Relaxed structures from a DFT study of O on N's site at the threading edge (a-type) dislocation in GaN (P63mc)

They can include metastable forms and reference structures, such as a clean host or a free molecule. Learned potentials proposed many of the starting structures, and made any amorphous part.

The defect in the dipole's cell (Ga340N339O), relaxed in r2SCAN:
680
Lattice="27.1054 0 -0.0001 1.511 27.6512 -0.0001 0 0 10.3674" pbc="T T T"
Ga 17.971 9.803 0.003
Ga 21.073 9.767 0.004
Ga 24.166 9.845 0.004
Ga 14.908 9.943 0.001
Ga 27.195 10.044 0.002
Ga 11.894 10.132 0
Ga 19.515 12.536 0.006
Ga 22.579 12.555 0.007
Ga 16.492 12.691 0.003
Ga 25.589 12.761 0.004
Ga 13.499 12.897 0.001
Ga 1.444 13.058 0.001
Ga 10.525 13.126 0
Ga 4.452 13.267 -0.001
Ga 7.514 13.288 -0.001
Ga 21.035 15.241 0.005
Ga 18.046 15.417 0.005
Ga 24.018 15.455 0.006
Ga 15.075 15.665 0.002
Ga 26.981 15.769 0.005
Ga 12.079 15.865 0.002
Ga 2.895 15.975 0.003
Ga 9.046 16.016 0.002
Ga 5.968 16.057 0.002
Ga 16.727 18.42 0.005
Ga 25.335 18.489 0.007
Ga 13.699 18.608 0.004
Ga 1.272 18.688 0.004
Ga 10.623 18.749 0.003
Ga 4.377 18.798 0.003
Ga 7.506 18.817 0.002
Ga 18.839 21.12 0.008
Ga 26.507 21.342 0
Ga 2.658 21.493 -0.001
Ga 9.118 21.544 -0.001
Ga 5.894 21.56 -0.001
Ga 21.029 23.704 0.006
Ga 17.522 23.9 0.003
Ga 24.552 23.924 0.001
Ga 27.953 24.106 -0.001
Ga 15.939 26.663 -0.001
N 17.977 9.817 1.948
N 21.077 9.778 1.948
N 24.169 9.859 1.947
N 14.906 9.958 1.948
N 11.877 10.149 1.945
N 27.208 10.059 1.944
N 3.033 10.381 1.924
N 8.942 10.422 1.924
N 5.986 10.654 1.9
N 19.527 12.558 1.941
N 22.572 12.578 1.942
N 16.504 12.706 1.944
N 25.575 12.781 1.944
N 13.509 12.919 1.945
N 1.43 13.073 1.94
N 10.532 13.139 1.939
N 4.434 13.297 1.931
N 7.525 13.317 1.93
N 21.045 15.285 1.928
N 18.052 15.427 1.939
N 24.004 15.479 1.94
N 15.087 15.686 1.946
N 26.961 15.788 1.947
N 12.089 15.882 1.944
N 2.879 15.993 1.942
N 9.057 16.033 1.941
N 5.966 16.071 1.941
N 19.597 18.084 1.916
O 22.477 18.084 1.908
N 16.705 18.439 1.945
N 25.321 18.496 1.948
N 13.69 18.621 1.946
N 1.269 18.697 1.946
N 4.376 18.802 1.946
N 7.508 18.821 1.946
N 10.624 18.757 1.946
N 18.603 21.14 1.94
N 23.469 21.167 1.935
N 19.521 1.532 1.961
N 16.192 1.589 1.962
N 22.858 1.576 1.962
N 12.818 1.747 1.961
N 26.252 1.728 1.961
N 2.561 1.911 1.964
N 9.422 1.926 1.964
N 5.995 2.089 1.97
N 17.881 4.28 1.958
N 21.164 4.266 1.957
N 24.473 4.337 1.958
N 14.586 4.374 1.959
N 0.73 4.498 1.961
N 11.243 4.538 1.961
N 4.167 4.71 1.969
N 7.819 4.729 1.97
N 19.523 7.01 1.953
N 22.733 7.031 1.954
N 16.322 7.076 1.954
N 25.955 7.147 1.954
N 13.12 7.216 1.954
N 2.091 7.365 1.951
N 9.892 7.417 1.952
N 5.211 7.8 1.95
N 6.78 7.811 1.951
N 15.495 21.298 1.95
N 26.576 21.338 1.951
N 12.317 21.446 1.952
N 2.677 21.483 1.952
N 9.114 21.537 1.952
N 5.898 21.55 1.952
N 21.036 23.633 1.982
N 17.514 23.879 1.969
N 24.562 23.899 1.966
N 14.136 24.061 1.96
N 27.958 24.08 1.96
N 4.2 24.223 1.958
N 10.809 24.21 1.958
N 7.508 24.268 1.958
N 19.35 26.46 1.968
N 22.716 26.46 1.968
N 15.941 26.635 1.963
N 26.143 26.637 1.963
N 2.444 26.814 1.961
N 12.555 26.814 1.961
N 5.832 26.968 1.963
N 9.181 26.968 1.963
Ga 19.887 19.896 2.517
Ga 22.107 20.049 2.526
Ga 17.849 0.675 2.589
Ga 21.193 0.675 2.589
Ga 14.471 0.827 2.589
Ga 24.587 0.827 2.59
Ga 0.89 1.002 2.59
Ga 11.084 1.005 2.59
Ga 4.309 1.173 2.588
Ga 7.681 1.174 2.587
Ga 16.216 3.438 2.589
Ga 19.519 3.38 2.589
Ga 22.831 3.422 2.589
Ga 12.88 3.588 2.589
Ga 26.187 3.566 2.59
Ga 2.484 3.752 2.593
Ga 9.499 3.77 2.593
Ga 5.996 3.967 2.594
Ga 17.906 6.121 2.591
Ga 21.134 6.104 2.591
Ga 14.684 6.216 2.59
Ga 24.375 6.175 2.591
Ga 0.53 6.332 2.59
Ga 11.448 6.377 2.589
Ga 3.819 6.531 2.59
Ga 8.175 6.553 2.591
Ga 19.517 8.844 2.596
Ga 16.399 8.914 2.595
Ga 22.65 8.863 2.596
Ga 25.758 8.978 2.597
Ga 13.322 9.057 2.595
Ga 1.7 9.187 2.596
Ga 10.29 9.247 2.595
Ga 4.61 9.555 2.589
Ga 7.377 9.571 2.588
Ga 17.975 11.643 2.597
Ga 21.055 11.598 2.599
Ga 24.132 11.682 2.599
Ga 14.942 11.798 2.595
Ga 27.151 11.897 2.595
Ga 11.944 11.998 2.592
Ga 3.006 12.199 2.593
Ga 8.972 12.242 2.591
Ga 5.987 12.408 2.591
Ga 19.504 14.362 2.599
Ga 22.574 14.377 2.607
Ga 16.495 14.535 2.595
Ga 25.582 14.602 2.598
Ga 13.522 14.766 2.592
Ga 1.435 14.901 2.595
Ga 10.528 14.97 2.592
Ga 4.444 15.1 2.595
Ga 7.506 15.121 2.594
Ga 20.99 17.039 2.614
Ga 18.049 17.24 2.594
Ga 24.05 17.258 2.615
Ga 15.13 17.532 2.594
Ga 26.932 17.623 2.596
Ga 12.115 17.72 2.592
Ga 2.856 17.815 2.595
Ga 5.95 17.892 2.593
Ga 9.051 17.857 2.592
Ga 16.978 20.267 2.594
Ga 25.088 20.323 2.604
Ga 1.12 20.524 2.591
Ga 13.857 20.455 2.588
Ga 4.309 20.631 2.59
Ga 10.692 20.59 2.589
Ga 7.505 20.652 2.589
Ga 19.158 22.919 2.596
Ga 22.913 22.963 2.595
Ga 15.759 23.124 2.586
Ga 26.324 23.164 2.587
Ga 2.566 23.316 2.588
Ga 12.432 23.281 2.587
Ga 5.866 23.387 2.588
Ga 9.145 23.374 2.588
Ga 21.031 25.55 2.588
Ga 17.599 25.72 2.589
Ga 24.475 25.739 2.589
Ga 14.205 25.898 2.589
Ga 27.888 25.916 2.589
Ga 4.17 26.065 2.588
Ga 7.507 26.113 2.587
Ga 10.837 26.054 2.588
N 22.829 3.444 4.55
N 17.911 6.128 4.544
N 21.128 6.115 4.545
N 14.709 6.218 4.543
N 24.349 6.183 4.543
N 0.448 6.326 4.539
N 11.533 6.367 4.539
N 3.561 6.493 4.52
N 8.437 6.513 4.52
N 19.515 8.843 4.54
N 16.402 8.908 4.539
N 22.643 8.864 4.54
N 13.34 9.044 4.537
N 25.741 8.971 4.537
N 1.661 9.171 4.531
N 10.332 9.226 4.532
N 4.538 9.542 4.501
N 7.452 9.558 4.501
N 17.968 11.633 4.536
N 21.056 11.595 4.537
N 24.139 11.675 4.537
N 14.938 11.784 4.536
N 27.155 11.885 4.535
N 11.942 11.98 4.536
N 3.001 12.195 4.524
N 8.978 12.237 4.524
N 5.987 12.374 4.512
N 19.503 14.351 4.529
N 22.587 14.369 4.534
N 16.494 14.527 4.534
N 25.584 14.602 4.535
N 13.518 14.747 4.537
N 1.44 14.892 4.534
N 10.522 14.959 4.533
N 4.45 15.084 4.529
N 7.499 15.105 4.529
N 21.051 17.017 4.506
N 18.091 17.245 4.522
N 23.978 17.295 4.52
N 15.152 17.517 4.539
N 26.912 17.613 4.538
N 12.122 17.708 4.539
N 2.851 17.806 4.537
N 9.049 17.848 4.537
N 5.946 17.885 4.537
N 21.821 19.867 4.546
N 17.137 20.248 4.549
N 13.907 20.449 4.548
N 28.177 20.52 4.548
N 4.293 20.633 4.545
N 10.704 20.588 4.545
N 7.503 20.654 4.544
N 5.863 23.399 4.549
N 9.145 23.384 4.549
N 17.846 0.698 4.556
N 21.196 0.699 4.556
N 14.471 0.851 4.553
N 24.586 0.854 4.553
N 0.888 1.031 4.554
N 11.086 1.028 4.554
N 4.313 1.205 4.558
N 7.676 1.205 4.559
N 19.519 3.398 4.55
N 16.217 3.455 4.55
N 12.889 3.604 4.55
N 26.177 3.587 4.55
N 2.47 3.768 4.557
N 9.514 3.781 4.558
N 5.996 4.029 4.57
N 20.249 19.852 4.55
N 24.936 20.304 4.554
N 19.208 22.934 4.567
N 22.866 22.957 4.564
N 15.782 23.127 4.556
N 26.301 23.17 4.555
N 2.557 23.329 4.551
N 12.439 23.291 4.551
N 21.032 25.578 4.564
N 17.603 25.739 4.557
N 24.47 25.758 4.556
N 14.207 25.918 4.554
N 27.885 25.94 4.553
N 4.171 26.091 4.553
N 7.506 26.133 4.552
N 10.834 26.076 4.554
Ga 4.885 7.715 5.085
Ga 7.11 7.731 5.085
Ga 16.188 1.613 5.18
Ga 19.52 1.554 5.18
Ga 22.861 1.604 5.18
Ga 12.819 1.769 5.18
Ga 26.25 1.755 5.18
Ga 2.557 1.936 5.18
Ga 9.427 1.947 5.18
Ga 5.996 2.123 5.177
Ga 17.881 4.291 5.179
Ga 21.162 4.279 5.18
Ga 14.591 4.385 5.177
Ga 24.466 4.352 5.178
Ga 0.712 4.509 5.175
Ga 11.262 4.545 5.175
Ga 4.122 4.734 5.181
Ga 7.867 4.752 5.182
Ga 19.521 7.011 5.182
Ga 22.72 7.032 5.182
Ga 16.332 7.074 5.18
Ga 25.911 7.144 5.179
Ga 13.165 7.21 5.178
Ga 1.946 7.352 5.178
Ga 10.042 7.401 5.178
Ga 17.972 9.804 5.187
Ga 21.073 9.768 5.188
Ga 24.166 9.846 5.188
Ga 14.908 9.944 5.185
Ga 27.195 10.045 5.186
Ga 11.894 10.132 5.183
Ga 3.012 10.376 5.179
Ga 8.968 10.417 5.178
Ga 5.99 10.576 5.167
Ga 19.517 12.539 5.192
Ga 22.579 12.556 5.195
Ga 16.493 12.692 5.187
Ga 25.588 12.763 5.189
Ga 13.499 12.897 5.184
Ga 1.444 13.058 5.185
Ga 10.526 13.126 5.183
Ga 4.452 13.267 5.183
Ga 7.514 13.288 5.183
Ga 21.038 15.249 5.199
Ga 18.049 15.419 5.191
Ga 24.017 15.462 5.198
Ga 15.077 15.665 5.186
Ga 26.981 15.769 5.19
Ga 12.079 15.865 5.186
Ga 2.895 15.975 5.187
Ga 9.046 16.016 5.186
Ga 5.968 16.057 5.185
Ga 19.644 18.095 5.198
Ga 22.418 18.121 5.208
Ga 16.732 18.418 5.192
Ga 25.33 18.486 5.199
Ga 13.701 18.607 5.187
Ga 1.27 18.687 5.19
Ga 10.624 18.749 5.186
Ga 4.377 18.798 5.186
Ga 7.507 18.817 5.185
Ga 18.843 21.12 5.192
Ga 23.227 21.152 5.196
Ga 15.573 21.29 5.185
Ga 26.509 21.342 5.188
Ga 12.339 21.449 5.183
Ga 2.658 21.493 5.184
Ga 9.118 21.543 5.183
Ga 5.894 21.56 5.183
Ga 21.029 23.705 5.192
Ga 17.523 23.9 5.188
Ga 24.553 23.924 5.189
Ga 14.142 24.079 5.182
Ga 27.954 24.106 5.183
Ga 4.2 24.246 5.181
Ga 10.808 24.229 5.181
Ga 7.508 24.286 5.181
Ga 19.344 26.495 5.181
Ga 22.72 26.498 5.181
Ga 15.939 26.663 5.183
Ga 26.143 26.67 5.183
Ga 2.445 26.845 5.181
Ga 12.553 26.84 5.181
Ga 5.836 26.995 5.18
Ga 9.176 26.993 5.18
N 19.521 1.533 7.145
N 16.191 1.589 7.146
N 22.858 1.576 7.146
N 12.818 1.747 7.145
N 26.252 1.728 7.145
N 2.561 1.912 7.147
N 9.422 1.926 7.148
N 17.881 4.28 7.141
N 21.164 4.266 7.141
N 24.473 4.337 7.142
N 14.586 4.374 7.142
N 0.73 4.498 7.144
N 11.243 4.538 7.145
N 19.523 7.011 7.137
N 22.733 7.032 7.137
N 16.322 7.076 7.137
N 25.955 7.147 7.138
N 13.12 7.216 7.138
N 2.092 7.365 7.135
N 9.892 7.417 7.135
N 5.211 7.799 7.134
N 6.78 7.81 7.134
N 17.976 9.817 7.131
N 21.077 9.78 7.132
N 24.169 9.86 7.131
N 14.906 9.957 7.131
N 11.877 10.149 7.129
N 27.209 10.058 7.128
N 3.033 10.38 7.108
N 8.942 10.422 7.107
N 5.987 10.653 7.084
N 19.526 12.56 7.126
N 22.572 12.581 7.127
N 16.503 12.707 7.128
N 25.579 12.779 7.128
N 13.509 12.918 7.129
N 1.433 13.071 7.123
N 10.532 13.139 7.122
N 4.436 13.296 7.114
N 7.525 13.317 7.114
N 21.036 15.291 7.117
N 18.048 15.429 7.122
N 24.02 15.475 7.128
N 15.084 15.686 7.13
N 26.97 15.785 7.13
N 12.088 15.882 7.128
N 2.883 15.992 7.125
N 9.057 16.033 7.125
N 5.968 16.071 7.124
N 19.575 18.107 7.109
N 22.485 18.127 7.117
N 16.695 18.439 7.129
N 25.36 18.496 7.133
N 13.686 18.621 7.129
N 1.282 18.696 7.13
N 4.381 18.802 7.13
N 7.509 18.822 7.13
N 10.623 18.758 7.13
N 18.595 21.148 7.121
N 23.464 21.174 7.123
N 15.494 21.298 7.135
N 26.58 21.342 7.136
N 12.317 21.447 7.135
N 2.678 21.484 7.136
N 9.114 21.537 7.136
N 5.899 21.551 7.136
N 14.136 24.061 7.143
N 27.958 24.081 7.144
N 4.2 24.223 7.142
N 10.809 24.21 7.142
N 7.508 24.268 7.142
N 15.94 26.637 7.147
N 26.143 26.638 7.146
N 2.444 26.815 7.145
N 12.554 26.814 7.145
N 5.832 26.968 7.147
N 9.181 26.968 7.147
N 5.995 2.089 7.154
N 4.167 4.71 7.153
N 7.819 4.729 7.154
N 21.033 23.637 7.166
N 17.512 23.883 7.153
N 24.561 23.901 7.152
N 19.35 26.461 7.152
N 22.716 26.462 7.152
Ga 19.911 19.934 7.703
Ga 22.138 19.963 7.684
Ga 17.849 0.675 7.772
Ga 21.193 0.675 7.772
Ga 14.471 0.828 7.773
Ga 24.587 0.827 7.773
Ga 0.89 1.003 7.774
Ga 11.084 1.005 7.774
Ga 4.309 1.173 7.771
Ga 7.681 1.174 7.771
Ga 16.216 3.438 7.773
Ga 19.519 3.381 7.773
Ga 22.831 3.423 7.773
Ga 12.88 3.588 7.773
Ga 26.187 3.566 7.773
Ga 2.484 3.752 7.777
Ga 9.499 3.77 7.777
Ga 5.996 3.967 7.778
Ga 17.906 6.121 7.775
Ga 21.134 6.105 7.775
Ga 14.684 6.216 7.774
Ga 24.374 6.175 7.774
Ga 0.53 6.332 7.773
Ga 11.448 6.377 7.772
Ga 3.819 6.531 7.774
Ga 8.175 6.553 7.775
Ga 19.517 8.845 7.779
Ga 16.399 8.914 7.779
Ga 22.65 8.865 7.78
Ga 25.758 8.978 7.78
Ga 13.321 9.057 7.778
Ga 1.701 9.186 7.78
Ga 10.29 9.247 7.779
Ga 4.611 9.554 7.772
Ga 7.378 9.571 7.772
Ga 17.975 11.644 7.78
Ga 21.055 11.602 7.782
Ga 24.133 11.685 7.782
Ga 14.942 11.798 7.778
Ga 27.153 11.895 7.778
Ga 11.944 11.998 7.776
Ga 3.008 12.198 7.776
Ga 8.972 12.241 7.775
Ga 5.987 12.407 7.775
Ga 19.505 14.37 7.781
Ga 22.575 14.39 7.782
Ga 16.494 14.536 7.778
Ga 25.586 14.604 7.78
Ga 13.521 14.765 7.776
Ga 1.44 14.898 7.778
Ga 10.528 14.97 7.776
Ga 4.447 15.099 7.778
Ga 7.506 15.121 7.777
Ga 21.031 17.082 7.768
Ga 18.05 17.245 7.776
Ga 24.02 17.288 7.78
Ga 15.126 17.532 7.777
Ga 26.942 17.62 7.781
Ga 12.113 17.719 7.776
Ga 2.863 17.815 7.778
Ga 5.953 17.892 7.777
Ga 9.052 17.857 7.776
Ga 16.981 20.265 7.774
Ga 25.086 20.319 7.775
Ga 1.121 20.523 7.773
Ga 13.857 20.455 7.771
Ga 4.309 20.631 7.773
Ga 10.691 20.59 7.772
Ga 7.505 20.652 7.773
Ga 19.158 22.921 7.778
Ga 22.906 22.947 7.776
Ga 15.76 23.124 7.769
Ga 26.322 23.164 7.77
Ga 2.566 23.316 7.771
Ga 12.432 23.281 7.77
Ga 5.866 23.387 7.772
Ga 9.145 23.374 7.771
Ga 21.031 25.55 7.771
Ga 17.598 25.722 7.773
Ga 24.474 25.738 7.772
Ga 14.205 25.898 7.772
Ga 27.888 25.916 7.773
Ga 4.17 26.066 7.772
Ga 7.507 26.114 7.771
Ga 10.837 26.054 7.771
N 17.846 0.698 9.74
N 21.196 0.699 9.739
N 14.471 0.851 9.737
N 24.586 0.854 9.736
N 0.888 1.031 9.738
N 11.086 1.028 9.738
N 4.313 1.205 9.742
N 7.676 1.205 9.742
N 19.519 3.398 9.734
N 22.829 3.444 9.734
N 16.217 3.455 9.734
N 12.889 3.604 9.734
N 26.177 3.587 9.734
N 2.47 3.768 9.741
N 9.513 3.781 9.741
N 17.911 6.128 9.728
N 21.128 6.115 9.728
N 14.709 6.218 9.727
N 24.349 6.183 9.727
N 0.448 6.326 9.723
N 11.533 6.367 9.723
N 3.561 6.493 9.703
N 8.437 6.513 9.704
N 19.515 8.843 9.723
N 16.402 8.907 9.722
N 22.643 8.863 9.723
N 13.34 9.043 9.72
N 25.741 8.97 9.72
N 1.661 9.17 9.715
N 10.332 9.226 9.716
N 4.538 9.542 9.684
N 7.452 9.558 9.685
N 17.967 11.631 9.719
N 21.055 11.593 9.721
N 24.14 11.673 9.72
N 14.937 11.783 9.72
N 27.156 11.884 9.719
N 11.941 11.98 9.72
N 3.002 12.195 9.708
N 8.978 12.236 9.707
N 5.988 12.373 9.696
N 19.498 14.347 9.714
N 22.587 14.367 9.714
N 16.492 14.526 9.717
N 25.587 14.599 9.72
N 13.516 14.747 9.721
N 1.441 14.891 9.718
N 10.522 14.959 9.717
N 4.45 15.084 9.713
N 7.499 15.105 9.712
N 21.035 17.007 9.698
N 18.081 17.241 9.707
N 23.989 17.29 9.727
N 15.148 17.517 9.723
N 26.916 17.612 9.726
N 12.12 17.708 9.723
N 2.853 17.806 9.722
N 9.048 17.848 9.721
N 5.947 17.885 9.721
N 17.134 20.248 9.732
N 24.934 20.303 9.733
N 13.906 20.449 9.731
N 28.177 20.52 9.732
N 4.293 20.633 9.729
N 10.704 20.588 9.729
N 7.502 20.654 9.728
N 22.864 22.957 9.748
N 15.782 23.127 9.739
N 26.301 23.17 9.739
N 2.557 23.329 9.735
N 12.439 23.291 9.735
N 5.863 23.399 9.733
N 9.145 23.385 9.733
N 21.032 25.577 9.748
N 17.603 25.739 9.741
N 24.47 25.758 9.74
N 14.207 25.918 9.737
N 27.884 25.94 9.737
N 4.171 26.091 9.737
N 7.506 26.133 9.736
N 10.834 26.076 9.737
N 5.996 4.029 9.754
N 20.242 19.852 9.754
N 21.808 19.869 9.771
N 19.206 22.934 9.751
Ga 4.885 7.715 10.268
Ga 7.11 7.731 10.269
Ga 22.412 18.12 10.296
Ga 16.188 1.613 10.364
Ga 19.52 1.554 10.364
Ga 22.86 1.604 10.364
Ga 12.819 1.769 10.364
Ga 26.25 1.755 10.364
Ga 2.557 1.936 10.364
Ga 9.427 1.947 10.363
Ga 5.996 2.123 10.361
Ga 17.88 4.291 10.363
Ga 21.162 4.279 10.363
Ga 14.591 4.385 10.361
Ga 24.466 4.352 10.362
Ga 0.712 4.508 10.359
Ga 11.262 4.545 10.358
Ga 4.122 4.734 10.365
Ga 7.867 4.752 10.365
Ga 19.521 7.01 10.366
Ga 22.72 7.032 10.365
Ga 16.332 7.074 10.364
Ga 25.911 7.144 10.363
Ga 13.165 7.21 10.361
Ga 1.946 7.352 10.362
Ga 10.042 7.401 10.362
Ga 3.013 10.376 10.363
Ga 8.968 10.417 10.362
Ga 5.99 10.576 10.351
Ga 19.634 18.09 10.365
Ga 23.225 21.152 10.366
Ga 15.571 21.291 10.366
Ga 12.338 21.45 10.366
Ga 14.141 24.079 10.366
Ga 4.2 24.246 10.365
Ga 10.808 24.229 10.365
Ga 7.507 24.287 10.365
Ga 19.344 26.495 10.364
Ga 22.719 26.498 10.364
Ga 26.143 26.67 10.366
Ga 2.445 26.845 10.365
Ga 12.553 26.84 10.365
Ga 5.836 26.995 10.363
Ga 9.176 26.993 10.363
